Relaxed structures from a DFT study of Sn on C's site next to a vacancy of C in C (Fd-3m)

They can include metastable forms, forms that only their symmetry keeps from distorting, and reference structures, such as a clean host or a free molecule. Many lattices were held, and may come from another functional. Learned potentials proposed many of the starting structures, and made any amorphous part.

A supercell with the defect (214 C and 1 Sn atoms, charge -2), relaxed in r2SCAN:
215
Lattice="0 0 10.6793 0 -10.6793 0 10.6793 0 0" pbc="T T T"
C 4.085 -6.755 0.301
C 0.441 -10.244 0.446
C 4.006 -10.233 0.441
C 7.566 -10.236 0.443
C 2.221 -8.464 0.441
C 5.791 -8.461 0.439
C 9.323 -8.477 0.442
C 0.4 -6.729 0.424
C 7.563 -6.676 0.441
C 5.794 -4.891 0.441
C 4.059 -3.07 0.424
C 7.574 -3.111 0.446
C 5.807 -1.313 0.442
C 9.347 -4.9 0.45
C 0.457 -3.127 0.48
C 2.231 -1.338 0.45
C 9.344 -1.335 0.452
Sn 2.67 -5.34 0.89
C 10.212 -9.366 1.338
C 3.109 -9.341 1.329
C 6.675 -9.345 1.327
C 4.883 -7.553 1.3
C 8.445 -7.568 1.333
C 6.671 -5.779 1.329
C 10.225 -5.789 1.339
C 8.456 -4.004 1.338
C 3.119 -2.216 1.339
C 6.696 -2.202 1.338
C 10.228 -2.218 1.341
C 1.334 -0.446 1.338
C 4.898 -0.436 1.333
C 8.453 -0.443 1.337
C 1.281 -7.609 1.356
C 4.939 -3.95 1.355
C 1.254 -3.924 1.479
C 2.221 -10.233 2.225
C 5.781 -10.224 2.221
C 9.332 -10.241 2.227
C 0.409 -8.488 2.224
C 7.554 -8.451 2.221
C 3.987 -8.434 2.207
C 5.764 -6.657 2.207
C 9.335 -6.677 2.227
C 7.563 -4.891 2.225
C 5.818 -3.079 2.224
C 9.337 -3.111 2.236
C 0.442 -1.328 2.236
C 4.007 -1.326 2.227
C 7.571 -1.323 2.226
C 2.08 -6.754 2.304
C 0.401 -4.874 2.278
C 4.084 -4.75 2.303
C 2.204 -3.071 2.278
C 1.323 -9.352 3.118
C 4.884 -9.328 3.104
C 8.444 -9.343 3.114
C 3.08 -7.553 3.103
C 6.658 -7.554 3.104
C 10.216 -7.571 3.121
C 8.445 -5.783 3.118
C 4.883 -5.749 3.103
C 6.682 -3.993 3.118
C 4.901 -2.206 3.121
C 8.453 -2.218 3.12
C 3.113 -0.436 3.118
C 6.673 -0.435 3.114
C 10.228 -0.443 3.12
C 1.281 -5.805 3.159
C 3.135 -3.951 3.159
C 10.201 -4.006 3.15
C 1.336 -2.192 3.15
C 0.439 -10.236 4.011
C 4.002 -10.224 4.001
C 7.56 -10.229 4.004
C 2.219 -8.461 4.01
C 9.332 -8.456 4.006
C 5.774 -8.444 3.994
C 0.409 -6.674 4.038
C 3.987 -6.657 3.984
C 7.554 -6.671 4.001
C 2.221 -4.891 4.013
C 5.791 -4.888 4.011
C 9.323 -4.892 4.027
C 0.439 -3.108 4.022
C 4.004 -3.079 4.038
C 7.566 -3.109 4.011
C 2.222 -1.314 4.027
C 5.786 -1.323 4.006
C 9.343 -1.334 4.011
C 3.108 -9.345 4.895
C 6.668 -9.338 4.889
C 10.228 -9.346 4.896
C 1.324 -7.568 4.902
C 4.884 -7.554 4.878
C 8.444 -7.564 4.893
C 3.109 -5.779 4.892
C 6.675 -5.777 4.895
C 10.212 -5.788 4.916
C 1.333 -4.002 4.904
C 4.898 -3.993 4.902
C 8.448 -4.003 4.907
C 3.118 -2.203 4.916
C 6.676 -2.219 4.896
C 10.233 -2.223 4.907
C 1.333 -0.439 4.907
C 4.894 -0.435 4.893
C 8.452 -0.443 4.896
C 2.223 -10.236 5.786
C 5.784 -10.229 5.779
C 9.343 -10.237 5.786
C 0.439 -8.461 5.786
C 4.001 -8.451 5.774
C 7.559 -8.454 5.779
C 2.221 -6.676 5.783
C 5.781 -6.671 5.774
C 9.332 -6.676 5.791
C 0.441 -4.896 5.793
C 4.006 -4.891 5.783
C 7.566 -4.893 5.786
C 2.227 -3.111 5.793
C 5.791 -3.109 5.786
C 9.346 -3.115 5.794
C 0.445 -1.337 5.794
C 4.007 -1.323 5.791
C 7.567 -1.333 5.786
C 1.333 -9.356 6.668
C 4.894 -9.342 6.665
C 8.452 -9.346 6.672
C 3.113 -7.568 6.666
C 6.673 -7.564 6.664
C 10.228 -7.57 6.673
C 1.334 -5.788 6.676
C 4.898 -5.783 6.666
C 8.453 -5.787 6.673
C 3.118 -4.004 6.676
C 6.687 -4.003 6.668
C 10.238 -4.008 6.685
C 1.338 -2.229 6.685
C 4.9 -2.218 6.673
C 8.459 -2.225 6.679
C 3.117 -0.443 6.673
C 6.676 -0.443 6.672
C 10.235 -0.45 6.679
C 2.222 -8.477 7.543
C 5.807 -4.892 7.543
C 0.445 -10.244 7.566
C 4.007 -10.241 7.552
C 7.567 -10.236 7.562
C 5.786 -8.456 7.552
C 9.343 -8.461 7.563
C 0.442 -6.686 7.557
C 4.007 -6.677 7.555
C 7.571 -6.676 7.552
C 2.23 -4.9 7.567
C 9.344 -4.902 7.564
C 0.456 -3.126 7.58
C 4.016 -3.111 7.557
C 7.575 -3.115 7.566
C 2.232 -1.335 7.564
C 5.791 -1.334 7.563
C 9.351 -1.341 7.57
C 3.118 -9.366 8.432
C 6.676 -9.345 8.448
C 1.336 -7.6 8.421
C 4.901 -7.571 8.436
C 8.453 -7.57 8.448
C 3.118 -5.788 8.446
C 6.696 -5.788 8.432
C 10.228 -5.791 8.448
C 4.931 -4.005 8.421
C 3.121 -2.219 8.448
C 4.9 -0.443 8.448
C 10.233 -9.357 8.453
C 1.353 -4.022 8.475
C 8.465 -4.008 8.458
C 6.687 -2.223 8.453
C 10.245 -2.235 8.465
C 1.338 -0.455 8.458
C 8.459 -0.45 8.455
C 2.227 -10.243 9.34
C 5.791 -10.236 9.338
C 9.346 -10.244 9.344
C 0.439 -8.473 9.338
C 4.004 -8.488 9.309
C 7.566 -8.461 9.338
C 2.205 -6.728 9.3
C 5.818 -6.674 9.309
C 9.337 -6.686 9.341
C 4.058 -4.874 9.3
C 7.574 -4.896 9.34
C 5.803 -3.108 9.338
C 4.016 -1.327 9.341
C 7.575 -1.337 9.344
C 0.457 -4.93 9.356
C 2.26 -3.127 9.356
C 9.361 -3.126 9.355
C 0.456 -1.351 9.355
C 1.332 -9.354 10.232
C 4.898 -9.352 10.223
C 8.448 -9.357 10.232
C 3.136 -7.609 10.181
C 6.682 -7.568 10.223
C 10.201 -7.6 10.235
C 1.256 -5.93 10.155
C 4.939 -5.805 10.181
C 8.456 -5.788 10.233
C 6.684 -4.002 10.232
C 3.26 -3.925 10.155
C 4.931 -2.191 10.235
C 8.465 -2.229 10.238
C 10.238 -0.455 10.237
C 3.118 -0.446 10.233
C 6.687 -0.438 10.232
C 10.255 -4.022 10.252
C 1.353 -2.245 10.252
